Relaxed surfaces of TlInPm2Li4 (P4/mmm)

Miller indices refer to the conventional cell with roughly a = 4.9 Å, c = 6.9 Å. A slab's termination, or an adsorbate's site, needn't be the most stable one. Unless it was free, the lattice is the bulk crystal's, which may come from another functional.

A (001) slab (2 In, 8 Li, 4 Pm and 2 Tl atoms), relaxed in r2SCAN+rVV10 with the first 8 atoms held:
16
Lattice="4.8859 0 0 0 4.8859 0 0 0 27.5755" pbc="T T F"
Li 2.443 0 11.197
Li 0 2.443 11.197
Tl 0 0 12.924
Pm 2.443 2.443 12.924
Li 2.443 0 14.651
Li 0 2.443 14.651
Pm 0 0 16.38
In 2.443 2.443 16.38
Li 2.443 0 7.444
Li 0 2.443 7.444
In 2.443 2.443 9.46
Pm 0 0 9.584
Li 2.443 0 18.111
Li 0 2.443 18.111
Tl 0 0 19.676
Pm 2.443 2.443 19.992

A (001) slab (2 In, 8 Li, 4 Pm and 2 Tl atoms), relaxed in r2SCAN+rVV10 with the first 8 atoms held:
16
Lattice="4.8859 0 0 0 4.8859 0 0 0 27.5745" pbc="T T F"
Tl 0 0 11.196
Pm 2.443 2.443 11.196
Li 2.443 0 12.923
Li 0 2.443 12.923
Pm 0 0 14.651
In 2.443 2.443 14.651
Li 2.443 0 16.38
Li 0 2.443 16.38
Pm 0 0 7.585
In 2.443 2.443 7.898
Li 2.443 0 9.468
Li 0 2.443 9.468
Pm 2.443 2.443 18.012
Tl 0 0 18.114
Li 2.443 0 20.154
Li 0 2.443 20.154

A (101) slab (6 In, 24 Li, 12 Pm and 6 Tl atoms), relaxed in r2SCAN+rVV10:
48
Lattice="8.464 0 0 0 9.7719 0 0 0 27.449" pbc="T T F"
Li 3.475 6.081 8.202
Pm 6.827 7.481 8.249
Li 7.899 0.994 8.287
Pm 2.811 9.56 8.265
Li 4.483 2.851 8.532
Li 0.225 4.508 8.524
Tl 5.523 0.029 9.846
In 1.579 2.295 9.795
Tl 5.766 5.03 9.835
In 1.223 7.321 9.784
Li 7.016 2.561 10.236
Li 2.763 4.778 10.342
Li 7.093 7.279 11.143
Li 2.849 0.09 11.185
Pm 8.382 0.104 11.528
Pm 4.148 7.26 11.468
Pm 4.323 2.584 11.703
Pm 0.06 4.765 11.699
Li 1.355 7.389 12.732
Li 5.577 9.728 12.754
Li 1.496 2.371 12.883
Li 5.7 5.003 12.867
Tl 2.825 4.901 13.528
In 7.059 2.462 13.564
Tl 2.821 0.016 13.921
In 7.051 7.348 13.885
Li 8.411 0.117 14.582
Li 4.15 7.257 14.566
Li 4.292 2.503 14.717
Li 0.069 4.842 14.695
Pm 1.324 7.47 15.746
Pm 5.587 9.651 15.75
Pm 5.728 4.99 15.921
Pm 1.499 2.374 15.981
Li 7.018 2.393 16.306
Li 2.797 4.976 16.264
Li 2.883 9.664 17.107
Li 7.094 7.447 17.213
Tl 8.345 0.144 17.614
Tl 0.123 4.915 17.603
In 4.424 2.435 17.665
In 4.067 7.181 17.654
Li 1.163 7.737 18.917
Li 5.421 9.394 18.925
Li 2.171 1.195 19.247
Pm 7.283 2.595 19.2
Pm 2.835 4.674 19.184
Li 6.211 5.88 19.162

A (110) slab (3 In, 12 Li, 6 Pm and 3 Tl atoms), relaxed in r2SCAN+rVV10 with the first 8 atoms held:
24
Lattice="6.9114 0 0 0 6.9098 0 0 0 24.1172" pbc="T T F"
Pm 0 0 11.195
In 3.456 0 11.195
Tl 0 3.455 11.195
Pm 3.456 3.455 11.195
Li 1.727 1.727 12.922
Li 5.184 1.727 12.922
Li 1.727 5.182 12.922
Li 5.184 5.182 12.922
Pm 3.456 0 7.595
Pm 0 3.455 7.564
Tl 0 0 7.916
In 3.456 3.455 7.899
Li 1.725 1.739 9.466
Li 5.186 1.739 9.466
Li 1.725 5.171 9.466
Li 5.186 5.171 9.466
Pm 3.456 0 14.557
Pm 0 3.455 14.552
Tl 0 0 14.653
In 3.456 3.455 14.679
Li 1.715 1.733 16.701
Li 5.197 1.733 16.701
Li 1.715 5.177 16.701
Li 5.197 5.177 16.701

A (100) slab (3 In, 12 Li, 6 Pm and 3 Tl atoms), relaxed in r2SCAN+rVV10 with the first 8 atoms held:
24
Lattice="4.8859 0 0 0 6.9114 0 0 0 27.6949" pbc="T T F"
Tl 0 0 12.626
Li 2.443 1.727 12.626
Pm 0 3.456 12.626
Li 2.443 5.184 12.626
Pm 2.443 0 15.069
Li 0 1.727 15.069
In 2.443 3.456 15.069
Li 0 5.184 15.069
Li 2.443 1.382 7.049
Li 2.443 5.529 7.049
Tl 0 0 7.89
Pm 0 3.456 7.949
Pm 2.443 0 9.977
In 2.443 3.456 10.177
Li 0 1.674 10.315
Li 0 5.237 10.315
Li 2.443 1.796 17.383
Li 2.443 5.115 17.383
Tl 0 0 17.517
Pm 0 3.456 17.734
Pm 2.443 0 19.717
In 2.443 3.456 19.833
Li 0 2.074 20.693
Li 0 4.837 20.693

A (110) slab (6 In, 24 Li, 12 Pm and 6 Tl atoms), relaxed in r2SCAN+rVV10:
48
Lattice="6.9098 0 0 0 13.8228 0 0 0 25.8446" pbc="T T F"
Li 1.537 8.796 7.554
Li 5.373 8.796 7.554
Li 1.537 11.939 7.554
Li 5.373 11.939 7.554
Pm 0 3.456 9.194
Pm 3.455 0.234 9.401
Pm 3.455 6.677 9.401
In 3.455 10.367 9.41
Tl 0 6.93 9.549
Tl 0 13.804 9.549
In 3.455 3.456 9.63
Pm 0 10.367 9.739
Li 1.642 1.783 11.201
Li 5.268 1.783 11.201
Li 1.642 5.129 11.201
Li 5.268 5.129 11.201
Li 1.846 8.558 11.18
Li 5.064 8.558 11.18
Li 1.846 12.176 11.18
Li 5.064 12.176 11.18
Pm 0 0 12.922
Tl 3.455 0 12.922
In 0 3.456 12.915
Pm 3.455 3.456 12.886
Pm 0 6.911 12.922
Tl 3.455 6.911 12.922
In 0 10.367 12.93
Pm 3.455 10.367 12.958
Li 1.642 8.694 14.644
Li 5.268 8.694 14.644
Li 1.642 12.04 14.644
Li 5.268 12.04 14.644
Li 1.846 1.646 14.665
Li 5.064 1.646 14.665
Li 1.846 5.265 14.665
Li 5.064 5.265 14.665
Pm 0 3.456 16.105
In 3.455 10.367 16.215
Tl 0 0.019 16.296
Tl 0 6.893 16.296
In 3.455 3.456 16.434
Pm 3.455 7.146 16.444
Pm 3.455 13.589 16.444
Pm 0 10.367 16.65
Li 1.537 1.884 18.29
Li 5.373 1.884 18.29
Li 1.537 5.027 18.29
Li 5.373 5.027 18.29

A (112) slab (20 In, 80 Li, 40 Pm and 20 Tl atoms), relaxed in r2SCAN+rVV10:
160
Lattice="16.9261 0 0 -5.6402 15.9587 0 0 0 25.2538" pbc="T T F"
Li 0.851 2.445 6.376
Li 9.272 2.407 6.372
Li 4.845 5.537 6.372
Li 13.33 5.59 6.376
Li -2.011 10.386 6.372
Li 6.494 10.424 6.376
Li 10.488 13.517 6.372
Li 2.047 13.569 6.376
Li 2.946 0.926 7.598
Li 11.394 0.939 7.564
Li 2.754 7.049 7.564
Li 11.2 7.059 7.598
Li 0.111 8.918 7.564
Li 8.588 8.906 7.598
Li -0.083 15.038 7.598
Li 8.397 15.029 7.564
In 0.022 0.005 7.772
Tl 8.483 0.006 7.788
Pm 5.954 2.411 7.828
Tl 2.844 3.993 7.788
In 11.306 3.995 7.772
Pm 8.191 5.573 7.834
Tl -2.801 7.985 7.788
In 5.665 7.984 7.772
Pm 11.597 10.39 7.828
In 0.023 11.975 7.772
Tl 8.487 11.972 7.788
Pm -3.092 13.553 7.834
Pm 14.413 2.405 7.867
Pm -0.264 5.585 7.864
Pm 3.13 10.385 7.867
Pm 5.379 13.565 7.864
Pm 1.251 2.134 9.89
Pm 9.713 2.121 9.891
Pm 4.429 5.859 9.891
Pm 12.903 5.864 9.89
Pm -1.57 10.101 9.891
Pm 6.894 10.113 9.89
Pm 1.62 13.843 9.89
Pm 10.071 13.838 9.891
In 12.719 0.009 10.039
In 1.436 7.989 10.039
Tl 4.249 0 10.073
Tl 9.892 7.979 10.073
Li 15.483 0.844 10.238
Li 6.989 0.86 10.225
Li 4.147 2.87 10.225
Li 12.585 2.893 10.238
Li 1.552 5.108 10.24
Li 10.013 5.107 10.223
Li -1.318 7.138 10.24
Li 7.143 7.136 10.223
Li 4.2 8.823 10.238
Li 12.632 8.839 10.225
Li 9.79 10.849 10.225
Li 1.302 10.873 10.238
Li -1.27 13.086 10.223
Li 7.195 13.088 10.24
Li -4.14 15.116 10.223
Li 4.325 15.118 10.24
Tl -1.387 3.997 10.426
In 7.072 3.991 10.415
In -4.211 11.97 10.415
Tl 4.256 11.976 10.426
Li 2.717 1.083 12.473
Li 11.186 1.092 12.469
Li 2.967 6.904 12.469
Li 11.424 6.895 12.473
Li -0.097 9.071 12.469
Li 8.36 9.062 12.473
Li 0.141 14.875 12.473
Li 8.61 14.884 12.469
Tl 0.025 0.001 12.606
In 8.48 0.007 12.606
Pm 5.663 1.999 12.606
Pm 14.126 1.999 12.606
In 2.846 3.991 12.606
Tl 11.301 3.997 12.606
Pm 0.021 5.989 12.606
Pm 8.484 5.989 12.606
In -2.804 7.986 12.606
Tl 5.668 7.98 12.606
Pm 2.843 9.978 12.606
Pm 11.306 9.978 12.606
Tl 0.017 11.976 12.606
In 8.489 11.97 12.606
Pm -2.799 13.968 12.606
Pm 5.664 13.968 12.606
Li 0.14 2.906 12.743
Li 8.609 2.915 12.738
Li 5.545 5.082 12.738
Li 14.002 5.073 12.743
Li -2.674 10.894 12.738
Li 5.783 10.886 12.743
Li 2.719 13.052 12.743
Li 11.188 13.061 12.738
In 4.254 0.007 14.797
Tl 12.713 0.001 14.786
Tl 1.43 7.98 14.786
In 9.897 7.986 14.797
Li 7.179 1.128 14.986
Li 15.667 1.104 14.974
Li 4.337 3.138 14.986
Li 12.769 3.154 14.974
Li 1.361 4.839 14.971
Li 9.826 4.841 14.989
Li -1.509 6.869 14.971
Li 6.956 6.871 14.989
Li 4.384 9.084 14.974
Li 12.822 9.108 14.986
Li 1.486 11.133 14.974
Li 9.98 11.118 14.986
Li -1.458 12.82 14.989
Li 7.004 12.818 14.971
Li 4.134 14.848 14.971
Li -4.328 14.85 14.989
Tl 7.077 3.998 15.139
Tl -4.207 11.977 15.139
In -1.393 3.989 15.172
In 4.25 11.968 15.172
Pm 1.613 1.877 15.32
Pm 10.075 1.864 15.322
Pm 4.066 6.113 15.322
Pm 12.54 6.119 15.32
Pm -1.209 9.843 15.322
Pm 7.256 9.856 15.32
Pm 1.257 14.098 15.32
Pm 9.708 14.093 15.322
Pm 13.839 1.592 17.344
Pm 0.307 6.392 17.348
Pm 2.555 9.572 17.344
Pm 5.95 14.371 17.348
In 0.02 0.003 17.44
Tl 8.482 0.005 17.424
Pm 5.372 1.587 17.383
Tl 2.843 3.992 17.424
In 11.304 3.993 17.44
Pm 8.778 6.404 17.378
Tl -2.801 7.984 17.424
In 5.663 7.982 17.44
Pm 11.015 9.566 17.383
In 0.021 11.972 17.44
Tl 8.486 11.971 17.424
Pm -2.505 14.383 17.378
Li -0.068 3.059 17.647
Li 8.38 3.071 17.613
Li 5.769 4.918 17.613
Li 14.215 4.928 17.647
Li 5.575 11.038 17.647
Li -2.903 11.051 17.613
Li 2.932 12.907 17.647
Li 11.412 12.898 17.613
Li 2.054 1.591 18.84
Li 10.475 1.553 18.836
Li 3.639 6.387 18.836
Li 12.124 6.44 18.84
Li -0.808 9.532 18.836
Li 7.697 9.57 18.84
Li 0.841 14.419 18.84
Li 9.282 14.367 18.836
